Relaxed structures from a DFT study of one NO molecule in borophosphosilicate glass with three B and two P to 14 Si (modelled as Si28B6P4O75)

They can include metastable forms, forms that only their symmetry keeps from distorting, and reference structures, such as a clean host or a free molecule. Many lattices were held, and may come from another functional. Learned potentials proposed many of the starting structures, and made any amorphous part.

A cell of the film with one added NO (6 B, 1 N, 76 O, 4 P and 28 Si atoms, net moment 1 μB), relaxed in r2SCAN+rVV10:
115
Lattice="11.5217 0.0742 -0.0318 0.0749 11.6752 -0.374 -0.0308 -0.3733 11.58" pbc="T T T"
O 1.99 3.353 0.213
Si 8.483 8.099 0.248
O 6.274 11.066 0.242
O 4.152 7.705 0.317
O 3.724 10.432 0.319
Si 7.142 0.697 0.386
Si 3.575 3.645 0.373
O 1.841 6.587 0.37
Si 0.256 0.752 0.466
O 3.905 5.23 0.521
O 9.161 9.535 0.477
O 11.113 11.305 0.832
P 3.332 6.641 0.862
O 8.576 0.434 1.073
O 9.467 5.09 1.087
O 6.45 1.955 1.158
Si 5.008 10.772 1.215
Si 9.587 10.898 1.207
B 1.133 3.189 1.277
O 0.36 2.076 1.39
O 4.065 2.966 1.748
O 8.253 7.379 1.687
Si 5.238 1.982 2.235
O 0.854 8.812 2.202
O 1.113 4.137 2.258
Si 8.816 5.968 2.28
O 5.412 9.679 2.343
O 4.643 0.491 2.399
O 3.149 6.664 2.427
N 1.745 9.528 2.43
O 9.463 10.728 2.807
O 7.546 5.199 2.928
O 10.007 6.254 3.327
O 5.285 5.527 3.436
O 5.723 2.531 3.687
B 6.591 5.841 3.676
Si 3.77 5.92 3.743
B 5.323 9.775 3.708
Si 1.449 3.985 3.834
O 2.908 4.62 4.109
O 11.353 0.465 4.158
O 1.55 2.418 4.189
Si 10.289 11.055 4.152
O 4.215 10.349 4.265
O 6.325 9.327 4.506
O 6.954 6.808 4.55
O 0.341 4.775 4.693
O 10.989 9.71 4.739
Si 10.552 5.796 4.771
Si 0.961 1.176 5.025
O 3.6 6.962 5.009
O 6.914 0.961 5.154
P 5.755 2.032 5.167
O 8.733 8.574 5.241
O 4.444 1.21 5.324
Si 7.172 8.208 5.288
Si 3.741 11.488 5.283
O 2.113 0.126 5.413
O 9.371 4.971 5.487
O 10.956 7.15 5.569
O 9.237 -0.049 5.68
Si 10.274 8.611 5.695
Si 8.173 1.027 6.231
O 8.803 2.501 6.198
O 5.936 3.072 6.164
O 0.266 1.767 6.353
O 5.287 5.732 6.489
P 4.124 6.608 6.459
Si 9.187 3.97 6.745
O 3.98 11.046 6.808
O 6.799 8.192 6.87
O 4.411 8.005 7.1
O 2.88 6.023 7.218
O 10.418 9.079 7.231
O 1.759 3.664 7.395
Si 0.38 2.862 7.517
O 10.657 3.942 7.464
O 7.582 0.529 7.633
O 8.106 4.63 7.72
B 5.72 8.024 7.674
Si 2.739 4.686 8.162
O 10.9 -0.172 8.52
O 4.123 3.959 8.451
Si 10.245 10.056 8.479
O 6.018 10.68 8.467
Si 4.522 -0.234 8.62
O 4.782 1.363 8.588
Si 7.472 11.403 8.642
O 8.692 10.332 8.836
O 9.41 1.837 8.908
O 0.407 1.986 8.923
O 5.797 7.882 9.006
Si 4.971 2.829 9.227
Si 7.538 4.512 9.22
P 10.671 1.2 9.257
O 6.501 3.287 9.344
O 3.572 10.988 9.401
O 2.085 5.139 9.56
O 6.807 5.873 9.681
O 11.076 9.454 9.718
O 0.517 7.242 9.881
B 6.583 7.201 9.89
B 0.659 8.593 9.964
O 8.816 4.291 10.191
O 1.877 9.123 10.258
O 7.276 0.597 10.386
Si 1.049 5.876 10.536
O 4.347 2.681 10.72
Si 2.741 10.428 10.66
O 10.795 0.883 10.76
O 11.329 4.962 10.805
O 9.463 6.76 10.996
O 7.104 7.88 10.956
Si 9.755 5.165 11.143
O 1.666 -0.067 11.518

A cell of the film with one added NO (6 B, 1 N, 76 O, 4 P and 28 Si atoms, net moment 1 μB), relaxed in r2SCAN+rVV10:
115
Lattice="11.5217 0.0742 -0.0318 0.0749 11.6752 -0.374 -0.0308 -0.3733 11.58" pbc="T T T"
O 1.993 3.361 0.218
Si 8.489 8.107 0.242
O 4.165 7.702 0.316
O 3.738 10.436 0.323
O 6.29 11.066 0.253
Si 7.152 0.701 0.39
Si 3.58 3.643 0.374
O 1.854 6.578 0.355
Si 0.264 0.755 0.461
O 3.918 5.227 0.52
O 9.167 9.545 0.466
O 11.122 11.308 0.832
P 3.34 6.639 0.855
O 8.589 0.444 1.07
O 9.475 5.103 1.089
O 6.457 1.958 1.163
Si 5.021 10.772 1.221
Si 9.593 10.902 1.206
B 1.132 3.195 1.279
O 0.362 2.079 1.386
O 4.069 2.963 1.749
O 8.267 7.395 1.685
N 0.729 8.957 2.086
Si 5.245 1.983 2.24
O 1.104 4.139 2.262
Si 8.822 5.982 2.28
O 4.654 0.491 2.405
O 3.143 6.663 2.42
O 5.42 9.68 2.352
O 1.712 9.404 2.525
O 9.463 10.732 2.804
O 7.547 5.216 2.924
O 10.008 6.259 3.334
O 5.281 5.52 3.424
O 5.728 2.532 3.693
Si 3.768 5.918 3.735
B 6.583 5.853 3.663
B 5.312 9.78 3.716
Si 1.444 3.985 3.837
O 2.902 4.621 4.108
Si 10.296 11.047 4.149
O 11.367 0.45 4.152
O 1.547 2.417 4.189
O 4.187 10.34 4.254
O 6.93 6.832 4.531
O 6.311 9.352 4.532
O 0.336 4.773 4.698
O 10.985 9.702 4.746
Si 10.547 5.794 4.778
Si 0.958 1.175 5.028
O 3.603 6.962 5.001
O 6.922 0.959 5.155
P 5.759 2.024 5.171
O 8.725 8.574 5.242
O 4.452 1.193 5.317
Si 7.162 8.218 5.29
Si 3.739 11.481 5.286
O 2.112 0.139 5.441
O 9.362 4.97 5.488
O 10.947 7.146 5.581
O 9.248 -0.046 5.675
Si 10.265 8.607 5.702
Si 8.18 1.023 6.232
O 8.802 2.501 6.206
O 5.93 3.058 6.175
O 0.244 1.773 6.343
O 5.289 5.725 6.477
P 4.126 6.601 6.451
Si 9.183 3.971 6.75
O 3.995 11.033 6.807
O 6.797 8.184 6.874
O 4.409 7.995 7.099
O 2.881 6.012 7.204
O 10.408 9.076 7.237
O 1.76 3.655 7.381
Si 0.374 2.864 7.51
O 10.655 3.949 7.467
O 7.593 0.519 7.634
O 8.103 4.63 7.727
B 5.717 8.017 7.676
Si 2.737 4.677 8.151
O 4.121 3.951 8.448
O 10.896 -0.171 8.514
Si 10.247 10.056 8.484
O 6.025 10.677 8.473
Si 4.529 -0.241 8.621
O 4.786 1.357 8.586
Si 7.477 11.401 8.648
O 9.412 1.841 8.914
O 0.409 1.985 8.914
O 8.697 10.332 8.852
O 5.792 7.878 9.008
Si 4.97 2.824 9.226
Si 7.536 4.512 9.227
P 10.673 1.2 9.253
O 6.499 3.286 9.349
O 3.577 10.984 9.401
O 2.078 5.135 9.544
O 6.804 5.872 9.69
O 11.089 9.461 9.719
O 0.523 7.245 9.876
B 6.58 7.201 9.894
B 0.668 8.595 9.968
O 8.814 4.292 10.198
O 1.886 9.121 10.268
O 7.277 0.6 10.388
Si 1.052 5.876 10.527
O 4.343 2.673 10.718
Si 2.752 10.425 10.665
O 10.806 0.88 10.754
O 11.329 4.966 10.8
O 9.464 6.765 10.988
O 7.106 7.885 10.955
Si 9.757 5.172 11.142
O 1.677 -0.068 11.525

A cell of the film with one added NO (6 B, 1 N, 76 O, 4 P and 28 Si atoms, net moment 1 μB), relaxed in r2SCAN+rVV10:
115
Lattice="11.5217 0.0742 -0.0318 0.0749 11.6752 -0.374 -0.0308 -0.3733 11.58" pbc="T T T"
O 1.994 3.34 0.227
Si 8.49 8.104 0.235
O 4.173 7.693 0.287
O 3.756 10.426 0.325
O 6.312 11.055 0.271
Si 7.163 0.693 0.388
Si 3.578 3.644 0.379
O 1.84 6.612 0.358
Si 0.284 0.735 0.468
O 3.886 5.23 0.547
O 9.18 9.535 0.465
O 11.147 11.282 0.835
P 3.331 6.656 0.852
O 8.617 0.435 1.035
O 9.478 5.106 1.074
O 6.476 1.949 1.166
Si 5.034 10.767 1.228
Si 9.61 10.895 1.194
B 1.13 3.181 1.286
O 0.365 2.059 1.398
O 4.087 2.959 1.744
O 8.265 7.387 1.675
Si 5.26 1.981 2.24
O 1.087 4.135 2.258
Si 8.823 5.975 2.272
O 4.667 0.49 2.405
O 3.143 6.714 2.417
O 5.416 9.674 2.365
O 9.475 10.736 2.792
O 7.541 5.215 2.911
O 8.934 2.284 3.195
N 9.801 3.048 3.332
O 10.003 6.27 3.329
O 5.282 5.568 3.415
O 5.74 2.533 3.693
Si 3.764 5.948 3.724
B 6.591 5.866 3.658
B 5.285 9.776 3.727
Si 1.444 4.005 3.832
O 2.913 4.635 4.068
Si 10.304 11.057 4.139
O 11.384 0.453 4.151
O 1.551 2.442 4.204
O 4.16 10.358 4.244
O 6.969 6.824 4.537
O 6.257 9.328 4.562
O 0.368 4.827 4.701
O 10.981 9.701 4.725
Si 10.547 5.803 4.77
Si 0.953 1.2 5.035
O 3.583 6.974 5.003
O 6.921 0.959 5.168
P 5.763 2.029 5.174
O 8.704 8.621 5.244
O 4.454 1.204 5.319
Si 7.153 8.216 5.301
Si 3.733 11.497 5.291
O 2.108 0.172 5.469
O 9.376 4.945 5.473
O 10.906 7.154 5.59
O 9.258 -0.031 5.663
Si 10.249 8.625 5.693
Si 8.185 1.022 6.237
O 8.796 2.504 6.236
O 5.937 3.068 6.173
O 0.222 1.798 6.342
P 4.116 6.606 6.445
O 5.278 5.728 6.455
Si 9.182 3.98 6.759
O 4.005 11.038 6.806
O 6.798 8.166 6.887
O 4.407 7.997 7.099
O 2.877 6.017 7.209
O 10.405 9.096 7.226
O 1.75 3.667 7.393
Si 0.364 2.876 7.519
O 10.646 3.962 7.489
O 7.613 0.504 7.638
O 8.098 4.658 7.718
B 5.71 8.013 7.683
Si 2.74 4.681 8.156
O 4.123 3.947 8.432
O 10.886 -0.159 8.509
Si 10.251 10.063 8.482
O 6.031 10.669 8.465
Si 4.538 -0.242 8.621
O 4.794 1.356 8.595
Si 7.482 11.391 8.651
O 0.405 1.99 8.918
O 8.702 10.327 8.87
O 9.407 1.847 8.951
O 5.775 7.878 9.016
Si 4.974 2.829 9.223
Si 7.533 4.524 9.22
P 10.673 1.204 9.265
O 6.503 3.292 9.338
O 3.59 10.98 9.403
O 2.1 5.137 9.56
O 6.796 5.876 9.696
O 11.109 9.47 9.706
O 0.532 7.248 9.852
B 6.571 7.205 9.898
B 0.684 8.598 9.951
O 8.816 4.3 10.184
O 1.902 9.116 10.26
O 7.264 0.595 10.386
Si 1.057 5.886 10.522
O 4.346 2.698 10.715
Si 2.769 10.417 10.668
O 10.828 0.865 10.761
O 11.334 4.974 10.788
O 9.466 6.77 10.975
O 7.106 7.893 10.952
Si 9.761 5.177 11.128
O 1.7 -0.074 11.532

A cell of the film with one added NO (6 B, 1 N, 76 O, 4 P and 28 Si atoms, net moment 1 μB), relaxed in r2SCAN+rVV10:
115
Lattice="11.5217 0.0742 -0.0318 0.0749 11.6752 -0.374 -0.0308 -0.3733 11.58" pbc="T T T"
O 1.994 3.339 0.221
Si 8.484 8.116 0.23
O 4.171 7.693 0.297
O 3.776 10.423 0.319
O 6.33 11.06 0.28
Si 7.175 0.703 0.399
Si 3.578 3.643 0.379
O 1.838 6.612 0.357
O 9.165 9.553 0.448
Si 0.293 0.724 0.464
O 3.884 5.229 0.545
O 11.15 11.276 0.833
P 3.328 6.654 0.855
O 8.627 0.458 1.06
O 9.468 5.119 1.072
O 6.477 1.958 1.169
Si 5.047 10.769 1.229
Si 9.612 10.899 1.196
B 1.134 3.173 1.281
O 0.378 2.047 1.392
O 4.085 2.96 1.745
O 8.268 7.406 1.675
Si 5.261 1.985 2.242
O 1.089 4.126 2.254
Si 8.815 5.989 2.269
O 4.671 0.491 2.404
O 3.133 6.706 2.419
O 5.429 9.678 2.368
O 9.48 10.716 2.791
O 7.531 5.23 2.904
O 9.82 3.069 3.232
N 8.953 2.292 3.294
O 9.995 6.269 3.33
O 5.271 5.558 3.417
O 5.733 2.534 3.699
Si 3.754 5.943 3.727
B 6.578 5.871 3.654
B 5.296 9.785 3.729
Si 1.437 3.993 3.829
O 2.899 4.634 4.078
Si 10.299 11.052 4.141
O 11.379 0.449 4.155
O 1.55 2.43 4.2
O 4.167 10.364 4.242
O 6.946 6.836 4.53
O 6.271 9.346 4.567
O 0.342 4.798 4.692
O 10.981 9.701 4.731
Si 10.539 5.799 4.77
Si 0.953 1.19 5.037
O 3.579 6.971 5.004
O 6.904 0.952 5.18
P 5.753 2.031 5.179
O 8.71 8.603 5.247
O 4.439 1.212 5.322
Si 7.153 8.22 5.301
Si 3.734 11.496 5.293
O 2.105 0.16 5.475
O 9.363 4.958 5.48
O 10.92 7.149 5.584
O 9.246 -0.04 5.663
Si 10.255 8.617 5.695
Si 8.178 1.019 6.236
O 8.79 2.503 6.222
O 5.931 3.069 6.178
O 0.222 1.796 6.34
P 4.113 6.607 6.446
O 5.275 5.729 6.459
Si 9.174 3.978 6.754
O 4.017 11.034 6.804
O 6.797 8.168 6.887
O 4.405 8 7.094
O 2.876 6.02 7.214
O 10.409 9.086 7.229
O 1.744 3.671 7.387
Si 0.362 2.876 7.515
O 10.639 3.957 7.483
O 7.617 0.511 7.645
O 8.089 4.649 7.717
B 5.707 8.014 7.68
Si 2.736 4.681 8.155
O 4.118 3.944 8.433
O 10.891 -0.16 8.499
Si 10.259 10.062 8.479
O 6.041 10.673 8.474
Si 4.546 -0.244 8.621
O 4.796 1.355 8.595
Si 7.493 11.396 8.658
O 0.409 1.99 8.914
O 8.712 10.328 8.87
O 9.413 1.846 8.953
O 5.769 7.879 9.013
Si 4.971 2.828 9.223
Si 7.529 4.524 9.22
P 10.68 1.201 9.262
O 6.5 3.292 9.342
O 3.596 10.973 9.399
O 2.095 5.133 9.56
O 6.79 5.878 9.692
O 11.124 9.477 9.703
O 0.532 7.248 9.849
B 6.564 7.206 9.896
B 0.693 8.597 9.949
O 8.813 4.307 10.182
O 1.915 9.105 10.262
O 7.282 0.597 10.395
Si 1.055 5.886 10.521
O 4.347 2.695 10.716
Si 2.781 10.408 10.666
O 10.838 0.854 10.755
O 11.328 4.98 10.79
O 9.461 6.78 10.971
O 7.096 7.893 10.951
Si 9.755 5.187 11.126
O 1.709 -0.088 11.531

A cell of the film with one added NO (6 B, 1 N, 76 O, 4 P and 28 Si atoms, net moment 1 μB), relaxed in r2SCAN+rVV10:
115
Lattice="11.5217 0.0742 -0.0318 0.0749 11.6752 -0.374 -0.0308 -0.3733 11.58" pbc="T T T"
O 1.96 0.246 0.193
O 2.008 3.265 0.234
O 4.179 7.592 0.219
Si 8.477 8.163 0.172
Si 3.579 3.604 0.443
O 1.797 6.63 0.425
O 9.222 9.56 0.421
O 3.9 10.268 0.382
O 6.441 11.012 0.43
Si 0.433 0.638 0.466
Si 7.222 0.679 0.466
O 3.798 5.184 0.708
O 11.225 11.22 0.819
O 9.289 5.104 0.925
P 3.302 6.646 0.882
O 8.727 0.486 1.011
O 6.516 1.919 1.25
B 1.081 3.128 1.24
Si 9.673 10.907 1.167
O 0.317 2.009 1.324
Si 5.111 10.707 1.319
O 8.211 7.438 1.597
O 4.106 2.9 1.792
O 0.976 4.098 2.196
Si 8.716 5.996 2.151
Si 5.279 1.929 2.302
O 4.677 0.443 2.437
O 3.149 6.821 2.444
O 5.432 9.648 2.507
O 7.438 5.274 2.833
O 9.467 10.757 2.761
O 9.955 6.239 3.157
O 5.188 5.483 3.439
B 6.484 5.878 3.611
Si 3.689 5.954 3.724
O 5.784 2.429 3.769
Si 1.326 3.998 3.771
B 5.196 9.809 3.849
O 2.764 4.682 4.013
Si 10.232 11.095 4.14
O 11.325 0.48 4.175
O 1.49 2.447 4.176
O 4.056 10.44 4.272
O 6.815 6.874 4.465
O 0.191 4.763 4.625
Si 10.419 5.812 4.636
O 6.092 9.368 4.767
O 10.867 9.738 4.758
O 3.539 6.94 5.032
Si 0.876 1.248 5.062
O 8.592 8.61 5.196
P 5.667 2.031 5.281
O 9.156 5.042 5.288
Si 7.046 8.201 5.325
O 4.317 1.274 5.38
O 6.758 0.903 5.473
O 10.804 7.152 5.46
O 9.157 0.038 5.623
O 2.003 0.227 5.576
Si 3.557 -0.133 5.741
Si 10.134 8.609 5.659
O 8.693 2.597 6.187
O 5.835 3.134 6.207
O 1.75 9.057 6.205
Si 8.164 1.088 6.322
O 0.093 1.923 6.298
O 5.223 5.687 6.501
P 4.059 6.559 6.472
Si 8.986 4.131 6.606
O 6.76 8.055 6.92
O 3.977 11.058 6.855
O 4.354 7.957 7.112
O 2.806 5.978 7.22
O 10.249 9 7.218
O 10.454 4.179 7.316
N 1.77 9.181 7.362
Si 0.088 3.008 7.478
O 1.518 3.722 7.55
O 7.911 4.789 7.589
B 5.651 7.985 7.698
O 7.951 0.738 7.88
Si 2.628 4.673 8.214
O 10.772 -0.185 8.301
O 6.139 10.754 8.284
O 3.987 3.877 8.424
Si 10.23 10.038 8.432
Si 4.576 -0.233 8.645
O 4.819 1.364 8.649
Si 7.551 11.425 8.698
O 11.213 2.229 8.789
O 1.605 0.502 8.902
O 8.714 10.306 8.927
O 5.691 7.937 9.038
P 0.182 0.711 9.148
Si 7.456 4.626 9.128
Si 4.928 2.853 9.238
O 6.444 3.386 9.287
O 3.858 10.88 9.548
O 2.117 5.196 9.646
O 11.199 9.536 9.609
O 6.778 5.962 9.716
O 0.543 7.302 9.89
B 6.523 7.291 9.904
B 0.746 8.651 9.934
O 8.829 4.343 9.966
O 1.95 9.149 10.316
O 7.255 0.575 10.454
O 11.185 0.627 10.579
Si 1.035 5.936 10.571
O 4.387 2.758 10.764
O 11.293 5.027 10.784
Si 2.921 10.366 10.751
O 9.403 6.8 10.886
O 7.085 8.008 10.916
Si 9.695 5.203 11.015

A cell of the film with one added NO (6 B, 1 N, 76 O, 4 P and 28 Si atoms, net moment 1 μB), relaxed in r2SCAN+rVV10:
115
Lattice="11.5217 0.0742 -0.0318 0.0749 11.6752 -0.374 -0.0308 -0.3733 11.58" pbc="T T T"
O 1.967 0.218 0.177
O 2.021 3.248 0.236
O 4.158 7.593 0.234
Si 8.471 8.165 0.164
Si 3.587 3.606 0.449
O 1.78 6.624 0.445
O 9.222 9.558 0.415
O 3.927 10.263 0.36
O 6.464 11.015 0.422
Si 0.445 0.619 0.459
Si 7.248 0.682 0.469
O 3.785 5.186 0.734
O 11.24 11.198 0.813
O 9.26 5.102 0.913
P 3.286 6.647 0.902
O 8.748 0.484 1.03
O 6.538 1.923 1.246
B 1.092 3.109 1.24
Si 9.688 10.895 1.17
O 0.337 1.984 1.326
Si 5.131 10.707 1.304
O 8.195 7.441 1.587
O 4.126 2.902 1.793
Si 8.696 5.997 2.141
O 0.974 4.083 2.189
Si 5.299 1.929 2.295
O 4.693 0.443 2.419
O 3.132 6.829 2.462
O 5.447 9.65 2.495
O 7.417 5.282 2.829
O 9.49 10.729 2.764
O 9.94 6.236 3.142
O 5.174 5.495 3.456
B 6.472 5.884 3.62
Si 3.672 5.957 3.739
O 5.808 2.419 3.763
Si 1.317 3.991 3.766
B 5.203 9.816 3.836
O 2.753 4.679 4.013
Si 10.241 11.081 4.147
O 11.335 0.465 4.184
O 1.484 2.442 4.176
O 4.07 10.46 4.251
O 6.814 6.871 4.481
O 0.177 4.758 4.61
Si 10.403 5.805 4.62
O 6.089 9.366 4.761
O 10.872 9.729 4.783
Si 0.878 1.246 5.068
O 3.511 6.932 5.052
O 8.583 8.616 5.22
P 5.674 2.035 5.277
O 9.14 5.028 5.265
Si 7.036 8.203 5.335
O 4.318 1.288 5.372
O 6.754 0.897 5.487
O 10.782 7.138 5.457
O 9.155 0.032 5.615
O 2.012 0.234 5.585
Si 3.568 -0.127 5.734
Si 10.128 8.598 5.674
O 8.691 2.592 6.18
O 5.844 3.146 6.192
N 1.798 9.108 6.206
Si 8.167 1.082 6.322
O 0.089 1.921 6.299
O 5.2 5.694 6.529
P 4.032 6.56 6.494
Si 8.974 4.129 6.591
O 4.012 11.064 6.843
O 6.732 8.064 6.927
O 4.322 7.964 7.123
O 2.782 5.978 7.245
O 10.257 8.978 7.234
O 10.441 4.181 7.302
O 1.677 9.327 7.344
Si 0.069 3.006 7.48
O 1.497 3.722 7.569
O 7.902 4.797 7.57
B 5.622 7.991 7.704
O 7.974 0.734 7.881
O 10.875 11.475 7.926
Si 2.613 4.665 8.23
O 6.162 10.758 8.295
O 3.974 3.866 8.42
Si 10.252 10.029 8.438
Si 4.599 -0.23 8.638
O 4.835 1.366 8.657
Si 7.577 11.425 8.704
O 11.173 2.225 8.784
O 1.613 0.56 8.909
O 8.738 10.305 8.935
O 5.664 7.942 9.044
P 0.183 0.721 9.149
Si 7.452 4.638 9.11
Si 4.929 2.858 9.237
O 6.443 3.397 9.272
O 3.864 10.874 9.525
O 11.223 9.528 9.614
O 2.117 5.177 9.672
O 6.775 5.972 9.7
O 8.824 4.353 9.946
O 0.549 7.29 9.899
B 6.512 7.299 9.897
B 0.764 8.636 9.935
O 1.982 9.126 10.282
O 7.293 0.58 10.458
O 11.187 0.621 10.579
Si 1.029 5.923 10.586
Si 2.939 10.35 10.732
O 4.401 2.778 10.768
O 11.283 5.019 10.791
O 9.397 6.801 10.88
O 7.08 8.015 10.907
Si 9.682 5.204 11.008

A cell of the film with one added NO (6 B, 1 N, 76 O, 4 P and 28 Si atoms, net moment 1 μB), relaxed in r2SCAN+rVV10:
115
Lattice="11.5217 0.0742 -0.0318 0.0749 11.6752 -0.374 -0.0308 -0.3733 11.58" pbc="T T T"
O 6.054 11.191 0.03
Si 7.076 0.711 0.314
O 2.058 3.386 0.269
Si 8.531 8.033 0.292
O 3.514 10.546 0.281
Si 0.136 0.859 0.444
Si 3.617 3.792 0.46
O 3.86 5.4 0.629
O 1.728 6.598 0.551
O 9.234 9.454 0.55
O 11.039 11.393 0.83
O 3.915 7.898 0.862
O 8.426 0.302 1.088
O 6.455 1.998 1.104
O 9.371 4.979 1.134
Si 4.85 10.911 1.079
P 3.162 6.691 1.166
Si 9.549 10.873 1.23
B 1.183 3.223 1.314
O 0.307 2.18 1.361
O 8.256 7.324 1.729
O 4.148 3.159 1.837
Si 5.264 2.067 2.204
O 5.338 9.841 2.17
O 4.539 0.625 2.291
O 1.249 4.117 2.342
Si 8.793 5.906 2.331
O 2.933 6.512 2.704
O 9.477 10.736 2.833
O 7.511 5.202 3.025
O 10.036 6.163 3.327
O 5.224 5.456 3.492
B 5.53 9.877 3.513
O 5.828 2.517 3.656
B 6.515 5.859 3.696
Si 1.5 3.9 3.925
Si 3.745 5.837 3.961
O 6.738 9.473 3.991
O 11.355 0.443 4.238
O 1.589 2.32 4.189
Si 10.313 11.001 4.182
O 2.92 4.526 4.378
O 4.535 10.281 4.361
O 6.768 6.929 4.481
O 0.331 4.649 4.732
O 11.052 9.648 4.698
Si 10.584 5.722 4.779
Si 1.071 1.055 5.032
Si 7.251 8.352 5.019
O 6.956 0.892 5.081
P 5.826 1.993 5.122
O 8.845 8.386 5.101
O 2.237 -0.04 5.208
O 4.488 1.203 5.247
O 3.7 6.905 5.21
Si 3.861 11.446 5.225
O 9.317 11.492 5.369
O 9.38 4.933 5.496
O 11.052 7.076 5.553
Si 10.348 8.531 5.64
O 8.87 2.397 6.079
O 6.019 3.005 6.145
Si 8.18 0.949 6.199
O 0.558 1.596 6.46
O 6.684 8.657 6.491
Si 9.25 3.843 6.687
O 5.424 5.705 6.661
P 4.255 6.574 6.658
O 3.981 11.128 6.792
O 10.396 9.055 7.163
O 4.564 7.96 7.319
O 10.732 3.791 7.361
O 2.983 6.032 7.407
O 1.798 3.667 7.525
B 5.965 8.169 7.524
O 7.459 0.526 7.569
Si 0.48 2.763 7.556
O 8.193 4.454 7.707
Si 2.769 4.679 8.312
O 11.039 11.387 8.287
Si 10.174 9.98 8.448
O 4.165 3.956 8.525
O 5.945 10.699 8.519
Si 4.454 -0.216 8.645
Si 7.416 11.409 8.593
O 4.724 1.375 8.744
O 9.419 1.707 8.701
O 6.536 7.947 8.707
O 8.625 10.325 8.716
O 0.397 1.927 8.987
P 10.644 1.138 9.246
Si 7.653 4.41 9.21
Si 5.007 2.849 9.321
O 3.427 10.958 9.329
O 6.554 3.249 9.374
O 7.039 5.831 9.644
O 2.095 5.084 9.72
O 10.82 9.223 9.708
B 6.896 7.175 9.761
O 4.477 6.61 9.863
O 0.522 7.169 9.976
B 0.495 8.53 9.996
N 3.859 7.572 10.12
O 8.925 4.158 10.189
O 1.622 9.238 10.244
O 7.334 0.621 10.333
Si 2.548 10.504 10.596
Si 1.037 5.826 10.675
O 10.599 0.973 10.783
O 4.439 2.843 10.838
O 7.19 7.825 10.942
O 11.353 4.87 10.952
O 9.5 6.655 11.072
Si 9.764 5.055 11.216
O 1.513 0.063 11.396

A cell of the film with one added NO (6 B, 1 N, 76 O, 4 P and 28 Si atoms, net moment 1 μB), relaxed in r2SCAN+rVV10:
115
Lattice="11.5217 0.0742 -0.0318 0.0749 11.6752 -0.374 -0.0308 -0.3733 11.58" pbc="T T T"
O 1.929 3.193 0.172
Si 8.476 8.141 0.203
O 6.335 11.071 0.215
O 3.794 10.4 0.26
Si 0.251 0.685 0.443
Si 7.186 0.717 0.364
Si 3.463 3.647 0.431
O 6.243 5.573 0.355
O 9.123 9.589 0.415
O 1.642 6.768 0.453
O 4.049 7.635 0.502
O 3.498 5.207 0.841
O 11.125 11.238 0.823
O 9.324 5.111 1.039
P 3.087 6.686 1.045
O 8.605 0.484 1.1
O 6.44 1.973 1.086
B 1.067 3.099 1.238
Si 5.061 10.763 1.174
Si 9.583 10.906 1.196
O 0.273 2.008 1.378
O 4.023 2.907 1.742
O 8.22 7.455 1.654
Si 5.249 1.976 2.184
O 1.083 4.075 2.192
Si 8.724 6.019 2.244
O 5.452 9.688 2.323
O 4.685 0.475 2.363
O 2.87 6.794 2.596
O 9.467 10.688 2.787
O 7.435 5.32 2.932
O 9.955 6.264 3.264
O 5.153 5.689 3.4
O 5.783 2.541 3.615
B 6.471 5.954 3.672
B 5.406 9.832 3.687
Si 1.425 3.939 3.769
Si 3.632 5.975 3.803
O 1.518 2.373 4.126
O 2.874 4.588 4.071
Si 10.286 10.972 4.145
O 11.332 0.419 4.215
O 4.305 10.39 4.274
O 6.446 9.429 4.46
O 0.314 4.745 4.6
O 6.817 6.872 4.601
Si 10.52 5.752 4.684
O 10.987 9.613 4.689
Si 0.981 1.139 5.011
O 6.896 0.922 5.103
P 5.791 2.053 5.099
O 3.427 6.949 5.106
O 2.157 0.101 5.348
O 4.442 1.289 5.256
O 9.351 4.867 5.343
Si 7.154 8.262 5.308
O 8.735 8.493 5.293
O 9.263 11.473 5.294
O 10.931 7.063 5.549
Si 3.718 -0.129 5.63
Si 10.288 8.538 5.685
O 8.902 2.367 6.05
O 6.017 3.096 6.083
Si 8.17 0.944 6.162
O 0.39 1.75 6.374
O 5.185 5.785 6.547
P 4.026 6.667 6.535
Si 9.212 3.853 6.592
O 4.038 11.201 6.805
O 6.724 8.311 6.873
O 4.34 8.098 7.08
O 10.48 9.041 7.206
O 10.647 3.894 7.362
O 2.815 6.135 7.381
Si 0.4 2.866 7.517
O 1.718 3.762 7.482
O 8.097 4.443 7.547
O 7.575 0.55 7.595
B 5.641 8.123 7.665
Si 2.703 4.758 8.268
O 10.909 -0.167 8.436
O 4.093 4.013 8.438
Si 10.274 10.055 8.421
O 6.029 10.742 8.484
Si 4.553 -0.135 8.644
Si 7.507 11.426 8.614
O 4.838 1.458 8.714
O 8.714 10.331 8.758
O 9.408 1.816 8.905
O 0.398 1.996 8.926
O 5.705 7.953 8.998
Si 7.619 4.601 9.054
P 10.676 1.178 9.226
O 7.169 6.138 9.224
Si 4.973 2.964 9.279
O 6.471 3.516 9.38
O 3.572 11.047 9.384
O 2.114 5.161 9.718
B 6.665 7.299 9.731
O 11.117 9.496 9.675
O 0.508 7.26 9.815
B 0.685 8.611 9.907
O 8.85 4.362 10.078
O 1.918 9.114 10.194
O 7.36 0.608 10.368
Si 0.994 5.934 10.578
Si 2.774 10.417 10.634
O 10.815 0.79 10.711
O 4.342 2.91 10.77
O 11.303 4.982 10.832
O 7.128 7.91 10.864
O 9.491 6.803 11.003
Si 9.719 5.198 11.123
N 5.533 5.658 11.1
O 1.685 -0.117 11.553
